Relaxed structures: Fm-3m RbBr(110) on R-3m RbHoSe2(10-11)

2 cells of RbBr(110) on 2 of RbHoSe2(10-11), with [1-12] along [01-1-1]; the film is strained by +4.7% and −4.2% in the plane and −1.1% along its normal. The learned potential PET-MAD placed the film on the substrate, for up to three pairs of terminations. DFT then relaxed up to 6 Å on each side of the interface, with the rest of the substrate held and the rest of the film rigid, and the same atoms of each slab alone.

The interface (16 Br, 12 Ho, 28 Rb and 24 Se atoms), relaxed in r2SCAN+rVV10:
80
Lattice="-2.0881 7.9901 0 -8.3524 0 0 0 0 53.76" pbc="T T F"
Rb -6.292 4.958 6.61
Se -4.198 7.303 7.63
Se -8.326 7.368 7.592
Ho -8.366 0.72 8.777
Ho -4.161 0.765 8.816
Se -6.28 2.662 9.514
Se -2.074 2.602 9.57
Rb -8.403 5.183 10.267
Rb -4.124 5.164 10.29
Se -6.275 7.731 11.375
Se -2.077 7.738 11.367
Ho -2.086 1.547 12.237
Ho -6.265 1.567 12.229
Se -8.352 3.255 13.212
Se -4.176 3.255 13.212
Rb -6.264 5.807 14.042
Rb -2.088 5.807 14.042
Se -6.264 0.369 14.872
Se -2.088 0.369 14.872
Ho -8.352 2.085 15.83
Ho -4.176 2.085 15.83
Se -6.264 3.801 16.788
Se -2.088 3.801 16.788
Rb -8.352 6.353 17.618
Rb -4.176 6.353 17.618
Se -8.352 0.915 18.448
Se -4.176 0.915 18.448
Ho -6.264 2.631 19.405
Ho -2.088 2.631 19.405
Se -8.352 4.347 20.363
Se -4.176 4.347 20.363
Rb -6.264 6.899 21.193
Rb -2.088 6.899 21.193
Se -6.264 1.461 22.023
Se -2.088 1.461 22.023
Ho -8.376 3.165 22.984
Ho -4.157 3.164 22.979
Se -6.262 4.967 23.8
Se -2.097 4.877 23.947
Rb -8.415 7.498 24.822
Rb -4.114 7.515 24.877
Se -4.222 2.078 25.648
Se -8.314 2.072 25.67
Ho -6.292 3.969 26.302
Ho -2.065 3.806 26.617
Se -8.331 5.422 27.46
Se -4.211 5.42 27.529
Rb -6.266 7.963 28.334
Br -2.122 2.445 29.334
Rb -2.05 7.426 29.47
Rb -5.045 4.322 30.573
Br -7.504 6.628 31.027
Rb -9.034 4.303 32.747
Br -3.276 6.355 32.661
Br -6.361 2.412 32.947
Rb -3.73 0.439 33.056
Rb -7.921 0.403 35.226
Br -2.179 2.4 35.226
Rb -4.789 4.398 35.226
Br -7.399 6.395 35.226
Rb -3.745 0.403 37.624
Br -6.355 2.4 37.624
Rb -8.965 4.398 37.624
Br -3.223 6.395 37.624
Rb -7.921 0.403 40.022
Br -2.179 2.4 40.022
Rb -4.789 4.398 40.022
Br -7.399 6.395 40.022
Rb -3.745 0.403 42.42
Br -6.355 2.4 42.42
Rb -8.965 4.398 42.42
Br -3.223 6.395 42.42
Rb -7.912 0.405 44.819
Br -2.174 2.396 44.837
Rb -4.779 4.4 44.819
Br -7.394 6.391 44.837
Rb -3.738 0.399 47.077
Br -6.345 2.401 47.07
Rb -8.958 4.394 47.077
Br -3.213 6.396 47.07

The slab of R-3m RbHoSe2(10-11) alone (12 Ho, 12 Rb and 24 Se atoms), relaxed in r2SCAN+rVV10:
48
Lattice="-2.0881 7.9901 0 -8.3524 0 0 0 0 35.84" pbc="T T F"
Rb -6.292 4.958 6.903
Se -4.198 7.303 7.924
Se -8.326 7.368 7.886
Ho -8.366 0.72 9.07
Ho -4.161 0.765 9.109
Se -6.28 2.662 9.807
Se -2.074 2.602 9.864
Rb -8.403 5.183 10.56
Rb -4.124 5.164 10.583
Se -6.275 7.731 11.668
Se -2.077 7.738 11.66
Ho -2.086 1.547 12.53
Ho -6.265 1.567 12.522
Se -8.352 3.255 13.506
Se -4.176 3.255 13.506
Rb -6.264 5.807 14.336
Rb -2.088 5.807 14.336
Se -6.264 0.369 15.166
Se -2.088 0.369 15.166
Ho -8.352 2.085 16.123
Ho -4.176 2.085 16.123
Se -6.264 3.801 17.081
Se -2.088 3.801 17.081
Rb -8.352 6.353 17.911
Rb -4.176 6.353 17.911
Se -8.352 0.915 18.741
Se -4.176 0.915 18.741
Ho -6.264 2.631 19.699
Ho -2.088 2.631 19.699
Se -8.352 4.347 20.656
Se -4.176 4.347 20.656
Rb -6.264 6.899 21.486
Rb -2.088 6.899 21.486
Se -6.264 1.461 22.316
Se -2.088 1.461 22.316
Ho -4.176 3.147 23.269
Ho -8.353 3.164 23.268
Se -2.101 4.948 24.139
Se -6.253 4.955 24.132
Rb -8.405 7.528 25.214
Rb -4.125 7.514 25.237
Se -8.367 2.114 25.925
Se -4.166 2.052 25.985
Ho -6.278 3.934 26.661
Ho -2.077 3.973 26.69
Se -4.198 5.31 27.878
Se -8.334 5.357 27.85
Rb -6.25 7.709 28.893

The strained slab of Fm-3m RbBr(110) alone (16 Br and 16 Rb atoms), relaxed in r2SCAN+rVV10:
32
Lattice="-2.0881 7.9901 0 -8.3524 0 0 0 0 30.24" pbc="T T F"
Rb -7.961 0.403 6.895
Br -2.218 2.403 6.851
Rb -4.827 4.39 6.905
Br -7.441 6.386 6.861
Rb -3.784 0.402 9.127
Br -6.401 2.396 9.147
Rb -9.006 4.401 9.117
Br -3.267 6.393 9.143
Rb -7.972 0.401 11.538
Br -2.23 2.399 11.538
Rb -4.84 4.396 11.538
Br -7.45 6.394 11.538
Rb -3.796 0.401 13.937
Br -6.406 2.399 13.937
Rb -9.016 4.396 13.937
Br -3.274 6.394 13.937
Rb -7.972 0.401 16.335
Br -2.23 2.399 16.335
Rb -4.84 4.396 16.335
Br -7.45 6.394 16.335
Rb -3.796 0.401 18.733
Br -6.406 2.399 18.733
Rb -9.016 4.396 18.733
Br -3.274 6.394 18.733
Rb -7.963 0.403 21.131
Br -2.225 2.394 21.15
Rb -4.83 4.398 21.131
Br -7.445 6.389 21.15
Rb -3.789 0.398 23.389
Br -6.396 2.399 23.382
Rb -9.009 4.393 23.389
Br -3.264 6.394 23.382
